Relaxed structures from a DFT study of gaseous Al(O)H; name: hydridooxoaluminium

They can include metastable forms and fragments. An ion may have rearranged or come apart. Learned potentials proposed many of the starting structures.

The neutral form of Al(O)H (1 Al, 1 H and 1 O atoms, singlet), relaxed in ωB97X-D3(BJ):
3
pbc="F F F"
Al -0.009 0 -0.004
O 1.485 -0.129 0.531
H -1.476 0.129 -0.527

The cation of Al(O)H (1 Al, 1 H and 1 O atoms, charge +1, doublet), relaxed in ωB97X-D3(BJ):
3
pbc="F F F"
Al -0.027 -0.018 -0.043
O 0.802 0.566 1.328
H -0.775 -0.548 -1.285

The anion of Al(O)H (1 Al, 1 H and 1 O atoms, charge -1, doublet), relaxed in ωB97X-D3(BJ):
3
pbc="F F F"
Al 0.336 -0.067 -0.369
O 0.929 -0.017 1.159
H -1.265 0.084 -0.79
